Relaxed structures from a DFT study of these cases:
- an O vacancy with added 2 F near the interface of amorphous Al2O3 on amorphous In3GaZn2O8
- an O vacancy near the interface of amorphous Al2O3 on amorphous In3GaZn2O8

They can include metastable forms and reference structures, such as a clean host or a free molecule. Learned potentials proposed many of the starting structures, and made any amorphous part.

A periodic cell (Al52F2Ga10In30O157Zn20), relaxed in r2SCAN:
271
Lattice="11 0 0 0 11 0 0 0 26.1985" pbc="T T T"
O 7.679 9.527 0.109
O 0.373 10.134 0.188
In 8.365 3.457 0.272
F 5.607 6.731 0.274
In 2.538 3.75 0.606
Zn 3.553 0.37 0.768
Zn 6.912 0.148 0.885
O 9.289 5.158 0.957
Ga 5.72 4.917 1.126
In 3.491 7.542 1.141
In 9.444 9.172 1.103
O 5.906 3.021 1.185
O 1.349 7.787 1.181
F 5.487 8.778 1.196
O 3.871 5.214 1.413
In 0.119 6.074 1.411
Zn 0.04 2.474 1.595
O 9.172 2.249 1.717
O 3.167 9.775 1.798
O 3.245 2.066 1.91
Zn 1.272 9.79 1.983
O 1.036 4.017 2.267
O 9.421 7.51 2.401
O 5.853 0.098 2.508
O 0.811 0.841 2.586
Zn 8.471 5.723 2.63
O 8.813 10.554 2.583
O 6.538 5.675 2.655
In 5.237 2.056 2.9
O 3.973 7.279 3.148
Zn 4.057 5.213 3.416
Ga 10.277 0.148 3.532
Ga 2.297 1.577 3.47
Zn 8.819 2.779 3.516
In 4.358 9.533 3.494
O 0.572 6.559 3.604
O 0.181 9.482 3.637
O 7.129 2.002 3.96
O 9.42 4.55 3.993
Ga 10.168 7.753 4.115
O 3.634 0.499 4.232
O 4.699 3.589 4.218
In 7.271 10.717 4.204
In 0.63 4.473 4.304
Zn 2.32 7.181 4.278
O 6.146 8.944 4.303
O 9.995 1.565 4.615
In 6.407 6.896 4.558
O 2.627 5.341 4.834
O 1.753 2.614 4.889
O 8.526 7.166 5.021
O 2.963 8.793 5.164
Zn 1.17 9.505 5.356
O 8.866 10.197 5.588
In 6.315 2.919 5.651
O 6.847 5.03 5.67
O 10.846 8.115 5.892
Zn 4.313 0.529 6.047
O 6.356 0.527 6.012
In 8.953 5.036 6.051
In 3.144 3.925 6.184
O 5.11 6.922 6.242
O 0.094 4.866 6.296
In 9.15 1.087 6.488
Zn 1.18 1.613 6.522
O 4.512 2.406 6.613
O 8.136 2.999 6.764
O 1.209 10.676 6.842
In 8.88 8.437 6.854
Zn 0.392 6.589 7.056
In 3.887 8.297 7.088
Zn 5.852 5.512 7.317
O 10.628 1.964 7.547
O 4.29 10.33 7.601
O 2.117 2.874 7.723
O 9.368 6.456 7.656
O 1.794 7.788 7.845
O 7.156 8.752 7.987
In 6.424 10.776 8.014
O 4.17 4.737 8.078
Ga 0.939 9.496 8.2
O 8.351 0.569 8.386
In 3.984 2.569 8.701
O 10.181 9.181 8.781
O 5.939 1.734 8.914
In 7.772 2.794 8.862
O 6.829 4.85 8.906
In 0.383 3.044 9.103
Zn 8.645 5.616 9.246
O 4.36 8.057 9.221
O 9.445 3.868 9.7
Zn 2.302 7.51 9.789
O 1.803 9.676 9.832
In 6.559 8.18 9.917
In 3.938 10.127 9.864
O 3.243 1.099 9.998
In 4.833 5.209 10.051
In 9.279 0.081 10.161
O 6.06 10.225 10.19
Ga 10.171 8.064 10.326
O 10.842 1.377 10.407
O 1.852 3.751 10.381
O 8.513 7.218 10.404
O 0.545 6.914 10.592
Zn 1.481 0.454 10.667
O 4.636 3.258 10.724
Zn 5.956 1.641 10.92
O 7.954 1.67 10.871
O 3.212 6.319 11.047
O 6.022 6.506 11.149
O 9.869 9.524 11.511
Ga 3.002 2.754 11.565
In 9.252 2.939 11.84
In 1.438 5.321 11.833
O 3.723 9.538 12.002
Zn 7.887 6.377 12.127
O 2.099 1.299 12.325
In 4.489 7.486 12.291
O 10.863 3.999 12.404
O 7.949 4.516 12.566
O 5.302 1.236 12.682
O 6.247 8.583 12.663
O 2.897 4.087 12.846
Zn 5.517 10.354 12.781
O 10.01 1.397 13.302
Ga 9.918 8.966 13.289
O 8.699 7.566 13.48
Ga 0.83 1.436 13.606
In 2.454 9.466 13.642
O 0.62 8.378 13.726
O 0.91 5.662 14.007
O 3.403 7.525 14.002
Al 10.959 4.219 14.13
Ga 5.882 2.056 14.197
O 5.678 3.902 14.229
Al 7.533 4.212 14.257
Zn 3.849 4.505 14.353
O 7.691 2.41 14.465
In 7.126 8.5 14.57
O 1.308 10.946 14.579
O 0.916 2.878 14.743
O 6.343 10.449 14.665
O 9.404 9.917 14.816
Al 0.743 7.086 14.94
O 9.431 4.502 14.969
In 9.13 1.072 15.212
O 7.272 5.701 15.334
O 3.051 9.378 15.72
O 10.197 7.242 15.849
Al 3.634 7.629 15.849
O 5.232 1.567 15.918
O 4.042 5.758 15.901
Al 8.968 5.947 15.929
O 5.612 7.674 15.936
O 1.911 6.878 16.216
Al 6.132 0.057 16.281
O 2.988 3.516 16.294
Al 9.755 8.948 16.3
Al 1.804 10.515 16.272
Al 5.767 5.842 16.381
Al 1.208 2.636 16.503
O 8.069 8.466 16.617
O 10.37 2.055 16.703
Al 2.362 5.185 16.691
O 7.813 0.391 16.794
O 2.034 1.133 16.889
Al 4.526 2.862 16.949
O 0.269 9.711 16.947
O 0.623 4.304 17.063
O 5.73 4.169 17.216
Al 9.765 3.562 17.438
O 5.484 9.845 17.39
O 8.873 5.137 17.503
Al 6.528 8.272 17.483
O 8.026 2.866 17.862
O 3.844 7.751 17.857
O 6.614 6.4 17.96
Al 7.257 4.446 18.117
O 2.573 10.249 18.225
Al 4.076 9.404 18.344
Al 7.903 1.206 18.358
O 4.194 2.018 18.445
O 2.529 5.303 18.444
Al 2.523 1.126 18.716
Al 0.815 9.616 18.686
O 1.409 2.566 18.824
Al 2.694 6.963 18.937
Al 1.095 4.37 19.091
O 6.46 0.587 19.19
O 10.171 3.489 19.233
O 1.307 7.991 19.164
O 6.813 8.547 19.241
O 10.137 9.09 19.3
O 9.309 0.875 19.392
O 0.017 5.742 19.497
O 0.77 0.203 19.584
Al 10.871 1.845 19.562
Al 7.199 6.814 19.685
O 7.492 4.745 19.878
Al 10.65 7.438 19.934
Al 5.053 1.538 19.951
Al 9.412 5.04 20.025
O 8.905 6.816 20.064
O 4.513 9.366 20.139
Al 6.368 9.984 20.307
Al 9.463 10.347 20.294
O 3.343 0.879 20.401
O 3.419 6.785 20.531
O 5.899 2.839 20.94
O 1.835 4.303 20.882
O 5.913 6.395 20.857
O 7.957 10.19 21.107
O 0.413 1.908 21.3
Al 6.098 4.654 21.325
Al 4.803 7.764 21.278
O 5.542 0.359 21.407
Al 0.928 0.193 21.497
Al 3.77 10.476 21.492
Al 2.936 5.49 21.617
O 0.145 7.435 21.646
O 2.059 9.825 21.556
O 9.756 4.666 21.734
O 10.396 10.388 21.771
O 6.15 8.764 21.946
Al 1.383 3.095 22.087
O 4.344 4.545 22.163
Al 6.421 1.694 22.261
Al 1.704 8.154 22.396
Al 0.131 5.775 22.576
O 3.624 8.27 22.581
O 8.111 2.138 22.705
Al 7.551 9.467 22.669
O 1.922 6.319 22.792
Al 8.702 3.877 22.918
O 7.146 4.789 22.851
O 2.781 2.401 22.977
O 0.698 4.08 23.315
O 3.953 10.875 23.324
O 1.009 0.433 23.442
Al 4.135 3.409 23.517
O 8.982 8.814 23.484
Al 10.444 9.933 23.457
O 7.014 10.949 23.628
O 5.559 2.348 23.679
Al 2.646 0.875 23.886
O 0.784 8.804 23.887
O 10.092 5.965 23.989
O 4.991 6.32 24.001
Al 8.328 1.159 24.225
Al 4.141 7.793 24.182
Al 6.549 5.699 24.311
Al 5.368 10.673 24.378
O 9.307 3.501 24.546
Al 9.244 7.355 24.539
O 9.801 0.262 24.552
O 5.399 8.959 24.773
Al 10.993 4.079 24.911
O 7.54 7.065 24.959
Al 0.483 0.702 25.331
O 4.007 3.365 25.299
O 2.859 8.006 25.378
O 2.308 0.755 25.566
O 7.439 1.713 25.649
Al 5.674 2.499 25.59
O 6.577 4.448 25.597
Al 1.031 8.437 25.652
O 5.162 0.673 25.834
O 0.352 2.443 25.818
O 10.273 7.831 25.879
O 1.062 5.034 25.968
Al 6.507 8.254 25.984

A periodic cell (Al52F2Ga10In30O157Zn20), relaxed in r2SCAN:
271
Lattice="11 0 0 0 11 0 0 0 26.1985" pbc="T T T"
O 7.555 9.438 0.119
O 0.275 10.08 0.191
In 8.346 3.411 0.367
In 2.605 3.819 0.667
F 6.766 6.726 0.739
Zn 6.834 0.087 0.805
Zn 3.546 0.334 0.761
F 5.197 8.467 0.875
Ga 5.841 5.041 1.137
O 9.202 5.104 1.081
In 3.325 7.491 1.132
O 1.218 7.736 1.146
In 9.319 9.05 1.074
O 5.972 3.107 1.208
O 3.982 5.332 1.335
In 0.041 6.011 1.425
Zn 0.1 2.448 1.628
O 9.241 2.191 1.756
O 3.115 9.761 1.814
O 3.263 2.064 1.904
Zn 1.221 9.758 1.964
O 1.069 4.029 2.263
O 9.414 7.45 2.425
O 5.816 0.051 2.461
O 0.833 0.809 2.584
O 8.8 10.473 2.579
Zn 8.393 5.716 2.744
In 5.274 2.045 2.859
O 6.439 5.519 2.914
O 3.889 7.286 3.138
Zn 4.217 5.247 3.442
Ga 10.267 0.114 3.484
Ga 2.325 1.543 3.472
Zn 8.848 2.737 3.548
In 4.299 9.481 3.512
O 0.569 6.53 3.627
O 0.179 9.453 3.649
O 7.141 1.953 3.942
O 9.436 4.505 4.04
Ga 10.181 7.737 4.133
O 4.686 3.524 4.217
In 7.26 10.675 4.186
O 3.619 0.447 4.252
In 0.657 4.463 4.321
Zn 2.31 7.144 4.322
O 6.126 8.91 4.259
O 10.004 1.492 4.619
In 6.442 6.898 4.665
O 2.68 5.307 4.815
O 1.752 2.589 4.877
O 8.55 7.133 5.048
O 2.953 8.761 5.211
Zn 1.166 9.499 5.365
In 6.324 2.89 5.633
O 8.831 10.145 5.612
O 6.865 5.001 5.747
O 10.858 8.095 5.914
O 6.351 0.491 6.003
Zn 4.32 0.508 6.053
In 8.98 4.975 6.097
In 3.157 3.886 6.17
O 0.133 4.845 6.321
O 5.12 6.907 6.302
In 9.162 1.029 6.495
Zn 1.174 1.598 6.516
O 4.53 2.384 6.623
O 8.139 2.942 6.76
In 8.899 8.407 6.889
O 1.183 10.664 6.858
Zn 0.406 6.57 7.077
In 3.88 8.278 7.124
Zn 5.851 5.471 7.363
O 10.619 1.982 7.526
O 4.294 10.314 7.617
O 2.128 2.846 7.719
O 9.383 6.419 7.681
O 1.798 7.768 7.874
O 7.16 8.725 8.004
In 6.433 10.753 8.012
O 4.166 4.713 8.105
Ga 0.938 9.476 8.213
O 8.361 0.541 8.402
In 3.994 2.553 8.703
O 10.183 9.149 8.79
O 5.947 1.709 8.918
In 7.781 2.767 8.863
O 6.836 4.812 8.948
In 0.39 3.028 9.095
Zn 8.642 5.594 9.273
O 4.363 8.049 9.254
O 9.452 3.847 9.712
Zn 2.299 7.503 9.819
O 1.806 9.663 9.842
In 6.56 8.171 9.938
In 3.945 10.123 9.871
O 3.242 1.091 10.002
In 4.828 5.192 10.076
In 9.27 0.074 10.191
O 6.069 10.219 10.201
Ga 10.169 8.046 10.34
O 10.845 1.361 10.398
O 1.837 3.739 10.394
O 8.511 7.202 10.422
O 0.545 6.905 10.622
Zn 1.481 0.441 10.665
O 4.636 3.239 10.732
Zn 5.959 1.626 10.92
O 7.955 1.668 10.886
O 3.211 6.305 11.067
O 6.022 6.491 11.168
O 9.863 9.512 11.519
Ga 3 2.74 11.564
In 9.251 2.947 11.849
In 1.435 5.307 11.852
O 3.731 9.537 12.002
Zn 7.883 6.375 12.147
O 2.099 1.286 12.324
In 4.491 7.483 12.297
O 10.841 4.021 12.442
O 7.969 4.524 12.611
O 5.3 1.234 12.685
O 6.254 8.582 12.663
O 2.896 4.07 12.849
Zn 5.519 10.352 12.776
O 10.01 1.393 13.293
Ga 9.919 8.959 13.297
O 8.702 7.558 13.5
Ga 0.829 1.439 13.6
In 2.451 9.472 13.631
O 0.621 8.375 13.724
O 0.923 5.657 14.044
O 3.395 7.534 13.998
Ga 5.886 2.054 14.194
O 5.677 3.9 14.242
Al 10.956 4.225 14.171
Al 7.524 4.21 14.289
Zn 3.84 4.487 14.362
O 7.696 2.41 14.472
In 7.133 8.518 14.57
O 1.302 10.944 14.567
O 0.92 2.873 14.741
O 6.345 10.462 14.663
O 9.395 9.918 14.815
Al 0.749 7.097 14.95
O 9.446 4.486 15.071
In 9.143 1.075 15.208
O 7.275 5.7 15.358
O 3.071 9.398 15.706
Al 3.636 7.647 15.84
O 5.237 1.579 15.92
O 4.038 5.776 15.889
O 10.206 7.257 15.862
O 5.614 7.689 15.929
Al 8.961 5.982 15.964
O 1.919 6.911 16.227
Al 6.139 0.073 16.279
O 2.996 3.536 16.273
Al 9.757 8.961 16.307
Al 1.82 10.53 16.254
Al 5.756 5.86 16.383
Al 1.218 2.651 16.503
O 8.072 8.456 16.618
O 10.38 2.064 16.698
Al 2.362 5.206 16.674
O 7.822 0.399 16.786
O 2.053 1.149 16.863
Al 4.527 2.88 16.939
O 0.28 9.73 16.919
O 0.632 4.335 17.021
O 5.719 4.192 17.22
Al 9.767 3.604 17.367
O 5.491 9.863 17.387
Al 6.523 8.287 17.478
O 8.877 5.189 17.553
O 8.025 2.907 17.812
O 3.853 7.764 17.859
O 6.597 6.423 17.965
Al 7.245 4.475 18.116
O 2.582 10.268 18.199
Al 7.907 1.25 18.329
Al 4.076 9.421 18.328
O 4.185 2.049 18.438
O 2.538 5.317 18.43
Al 2.52 1.147 18.691
Al 0.819 9.635 18.652
O 1.416 2.598 18.777
Al 2.688 6.978 18.929
Al 1.102 4.392 19.072
O 1.308 8.019 19.145
O 6.455 0.659 19.164
O 10.183 3.514 19.169
O 6.802 8.579 19.235
O 10.129 9.114 19.248
O 9.318 0.902 19.349
O 0.793 0.228 19.531
Al 10.871 1.873 19.516
O 0.035 5.771 19.462
Al 7.189 6.849 19.685
Al 5.046 1.606 19.95
O 7.466 4.772 19.878
Al 9.414 5.059 19.939
Al 10.645 7.464 19.898
O 8.903 6.835 20.019
O 4.495 9.413 20.127
Al 9.451 10.371 20.246
Al 6.361 10.036 20.282
O 3.308 0.94 20.394
O 3.394 6.809 20.536
O 1.87 4.325 20.895
O 5.9 6.444 20.875
O 5.819 2.92 20.98
O 7.949 10.255 21.069
O 0.439 1.92 21.248
Al 6.124 4.704 21.334
Al 4.781 7.822 21.262
Al 0.965 0.201 21.431
O 5.535 0.435 21.369
Al 3.787 10.565 21.457
O 9.789 4.658 21.625
O 0.125 7.458 21.612
O 2.105 9.822 21.559
Al 2.915 5.546 21.67
O 10.422 10.416 21.689
O 6.122 8.854 21.911
Al 1.363 3.111 22.073
Al 6.462 1.746 22.281
O 4.352 4.724 22.373
Al 1.674 8.156 22.403
Al 0.066 5.772 22.508
O 3.625 8.133 22.638
O 8.114 2.344 22.683
Al 7.513 9.585 22.655
O 1.823 6.311 22.817
O 7.11 4.894 22.867
O 2.748 2.428 23.002
Al 8.777 4.145 22.998
O 0.617 4.055 23.312
O 3.95 10.922 23.276
O 0.991 0.428 23.395
O 8.97 8.935 23.412
Al 10.431 10.026 23.389
O 7.028 0.134 23.538
Al 4.108 3.409 23.55
O 5.533 2.361 23.692
O 9.782 5.899 23.75
O 0.703 8.822 23.849
Al 2.614 0.861 23.868
Al 8.441 1.428 24.206
Al 6.495 5.739 24.336
Al 4.103 7.977 24.3
Al 5.397 10.84 24.324
Al 9.191 7.41 24.356
O 9.801 0.338 24.514
O 9.327 3.393 24.594
O 7.491 7.163 24.64
O 5.429 9.131 24.666
O 5.027 6.581 24.774
Al 0.064 3.848 24.948
Al 0.471 0.615 25.349
O 3.994 3.379 25.327
O 2.739 8.147 25.387
O 2.293 0.617 25.539
O 7.437 1.741 25.649
Al 5.694 2.574 25.606
O 6.579 4.448 25.562
Al 0.919 8.44 25.621
O 5.149 0.746 25.841
O 10.182 7.763 25.772
Al 6.448 8.13 25.812
O 0.403 2.332 25.856
O 1.004 4.957 25.964

A periodic cell (Al52F2Ga10In30O157Zn20), relaxed in r2SCAN:
271
Lattice="11 0 0 0 11 0 0 0 26.1985" pbc="T T T"
In 8.214 3.562 0.238
F 5.25 7.125 0.178
O 0.336 10.095 0.179
In 2.483 3.662 0.639
Zn 3.563 0.28 0.728
Zn 7.525 0.477 1.097
O 5.92 3.138 1.093
Ga 5.645 5.048 1.059
O 9.207 5.092 1.077
In 9.247 8.997 1.112
In 3.278 7.409 1.171
O 1.212 7.753 1.183
O 3.794 5.209 1.398
In 0.044 6.003 1.44
F 7.146 7.944 1.385
O 8.963 2.109 1.597
Zn 10.893 2.311 1.625
O 3.217 9.657 1.748
O 3.247 1.994 1.893
Zn 1.254 9.785 1.94
O 0.941 3.851 2.268
O 5.971 0.076 2.374
O 9.518 7.398 2.434
O 0.791 0.755 2.617
O 8.828 10.486 2.584
O 6.403 5.628 2.69
Zn 8.355 5.754 2.682
In 5.295 2.013 2.756
O 3.96 7.255 3.137
Zn 8.819 2.745 3.45
Zn 4.162 5.15 3.421
Ga 2.298 1.531 3.462
Ga 10.261 0.012 3.641
O 0.623 6.459 3.631
In 4.265 9.458 3.553
O 0.225 9.396 3.656
O 7.141 1.962 3.916
O 9.389 4.503 3.987
O 4.718 3.46 4.131
Ga 10.233 7.673 4.135
O 3.6 0.405 4.23
In 7.229 10.694 4.176
In 0.627 4.381 4.3
Zn 2.35 7.078 4.338
O 6.09 8.943 4.316
O 9.988 1.552 4.562
In 6.395 6.906 4.585
O 2.686 5.237 4.798
O 1.761 2.548 4.902
O 8.526 7.15 5.002
O 2.946 8.711 5.203
Zn 1.178 9.46 5.387
O 8.918 10.202 5.501
In 6.29 2.899 5.582
O 6.827 5.015 5.642
O 10.85 8.066 5.91
Zn 4.322 0.521 6.033
O 6.371 0.515 5.999
In 8.946 4.987 6.044
In 3.099 3.894 6.237
O 0.112 4.84 6.28
O 5.094 6.891 6.252
In 9.132 1.099 6.453
Zn 1.171 1.57 6.542
O 4.508 2.395 6.603
O 8.095 2.987 6.738
In 8.896 8.419 6.835
O 1.176 10.644 6.86
Zn 0.384 6.546 7.09
In 3.893 8.271 7.12
Zn 5.844 5.466 7.308
O 10.598 2.029 7.492
O 9.357 6.411 7.638
O 4.3 10.311 7.585
O 2.114 2.812 7.757
O 1.79 7.755 7.861
O 7.165 8.734 7.94
In 6.431 10.762 8.006
O 4.153 4.711 8.081
Ga 0.935 9.464 8.225
O 8.367 0.553 8.36
In 3.998 2.534 8.71
O 10.174 9.143 8.773
O 5.951 1.713 8.918
In 7.775 2.78 8.85
O 6.82 4.831 8.899
In 0.372 3.014 9.118
Zn 8.64 5.592 9.248
O 4.384 8.034 9.22
O 9.437 3.846 9.707
Zn 2.28 7.505 9.814
O 1.819 9.639 9.844
In 6.57 8.15 9.885
In 3.964 10.098 9.874
O 3.269 1.055 9.99
In 4.812 5.207 10.053
In 9.268 0.071 10.161
O 6.095 10.193 10.162
Ga 10.155 8.051 10.336
O 10.872 1.316 10.352
O 1.841 3.751 10.389
O 8.502 7.199 10.391
O 0.522 6.892 10.59
Zn 1.516 0.434 10.678
O 4.628 3.25 10.718
Zn 5.959 1.638 10.926
O 7.961 1.664 10.867
O 3.204 6.324 11.05
O 6.016 6.498 11.141
O 9.855 9.516 11.505
Ga 3 2.783 11.586
In 1.425 5.323 11.846
In 9.219 2.943 11.883
O 3.741 9.535 12.002
Zn 7.873 6.398 12.141
O 2.107 1.321 12.32
In 4.498 7.475 12.306
O 10.853 3.985 12.416
O 7.945 4.538 12.585
O 5.309 1.234 12.681
O 6.253 8.572 12.676
Zn 5.525 10.348 12.799
O 2.917 4.12 12.853
O 10.03 1.397 13.3
Ga 9.927 8.975 13.295
O 8.707 7.574 13.48
Ga 0.849 1.454 13.62
In 2.47 9.473 13.65
O 0.633 8.393 13.711
O 0.888 5.687 13.981
O 3.407 7.529 14.007
Al 10.96 4.232 14.144
Ga 5.889 2.063 14.195
O 5.674 3.906 14.236
Al 7.523 4.224 14.275
O 7.707 2.418 14.431
Zn 3.833 4.494 14.405
In 7.14 8.514 14.582
O 1.334 10.961 14.579
O 0.947 2.906 14.744
O 6.368 10.473 14.652
O 9.413 9.927 14.818
Al 0.756 7.102 14.932
O 9.441 4.506 15.008
In 9.149 1.089 15.215
O 7.276 5.708 15.347
O 3.083 9.399 15.712
O 10.211 7.258 15.839
O 5.245 1.585 15.919
O 4.05 5.785 15.927
Al 8.971 5.978 15.941
Al 3.644 7.647 15.863
O 5.625 7.684 15.937
O 1.924 6.905 16.205
Al 6.153 0.078 16.272
O 3.009 3.56 16.311
Al 9.772 8.96 16.307
Al 1.837 10.538 16.283
Al 5.771 5.859 16.4
Al 1.236 2.677 16.515
O 8.083 8.458 16.616
O 10.396 2.092 16.687
Al 2.384 5.239 16.745
O 7.834 0.408 16.779
O 2.054 1.169 16.874
O 0.294 9.713 16.932
Al 4.534 2.871 16.965
O 0.658 4.357 17.06
O 5.734 4.183 17.227
Al 9.771 3.6 17.403
O 5.509 9.859 17.354
O 8.884 5.179 17.518
Al 6.53 8.289 17.484
O 8.039 2.897 17.802
O 3.875 7.775 17.886
O 6.614 6.41 17.98
Al 7.266 4.468 18.116
O 2.575 10.27 18.174
Al 7.899 1.246 18.336
Al 4.096 9.453 18.324
O 4.181 2.028 18.454
O 2.558 5.365 18.504
Al 2.511 1.148 18.722
Al 0.852 9.614 18.671
O 1.414 2.609 18.799
Al 1.104 4.408 19.091
Al 2.805 7.01 19.069
O 6.452 0.652 19.155
O 10.172 3.512 19.193
O 1.368 8.008 19.21
O 6.82 8.576 19.231
O 9.315 0.889 19.346
O 10.161 9.097 19.263
O 0.792 0.239 19.517
Al 10.864 1.873 19.519
O 0.016 5.768 19.471
Al 7.194 6.868 19.698
O 7.513 4.718 19.876
Al 10.666 7.454 19.922
Al 5.034 1.555 19.967
Al 9.415 5.055 19.986
O 4.52 9.572 20.044
O 8.905 6.831 20.057
Al 9.438 10.353 20.236
Al 6.307 10.011 20.263
O 3.286 0.947 20.443
O 3.499 6.803 20.695
O 1.805 4.319 20.909
O 5.996 6.376 20.925
O 5.874 2.876 20.953
O 7.924 10.214 21.04
O 0.396 1.92 21.264
Al 6.172 4.636 21.311
Al 0.946 0.212 21.409
O 5.552 0.418 21.393
O 2.039 9.832 21.513
Al 3.767 10.471 21.454
O 0.144 7.454 21.632
O 9.803 4.645 21.673
Al 2.892 5.482 21.677
O 10.392 10.436 21.693
Al 4.913 7.497 21.822
O 6.111 8.818 22
Al 1.322 3.103 22.094
Al 6.442 1.728 22.266
O 4.323 4.587 22.254
Al 1.687 8.179 22.406
Al 0.078 5.8 22.555
Al 7.535 9.576 22.625
O 8.118 2.259 22.712
O 3.543 8.384 22.7
O 1.863 6.319 22.836
O 7.164 4.848 22.868
O 2.708 2.401 23.007
Al 8.768 4.02 22.968
O 3.969 10.91 23.293
O 0.982 0.401 23.413
O 0.634 4.072 23.352
O 8.974 8.94 23.418
Al 10.454 10.034 23.39
Al 4.083 3.38 23.509
O 7.005 0.068 23.569
O 5.123 6.719 23.611
O 5.527 2.374 23.672
O 9.832 6.002 23.793
Al 2.62 0.835 23.859
O 0.707 8.814 23.874
Al 8.34 1.261 24.207
Al 6.551 5.893 24.196
Al 4.112 8.01 24.316
Al 9.205 7.463 24.412
Al 5.381 10.812 24.382
O 9.802 0.344 24.521
O 9.32 3.512 24.607
O 7.495 7.256 24.871
Al 0.035 3.897 24.971
O 5.345 9.151 24.971
Al 0.475 0.629 25.335
O 3.966 3.431 25.293
O 2.75 7.994 25.41
O 2.288 0.677 25.543
O 7.374 1.839 25.575
Al 5.579 2.477 25.569
O 6.497 4.793 25.591
Al 0.922 8.439 25.64
O 5.045 0.785 25.796
O 10.182 7.79 25.832
O 0.381 2.354 25.885
O 0.993 4.972 26.005
Al 6.66 8.435 25.977
O 7.734 9.865 26.147
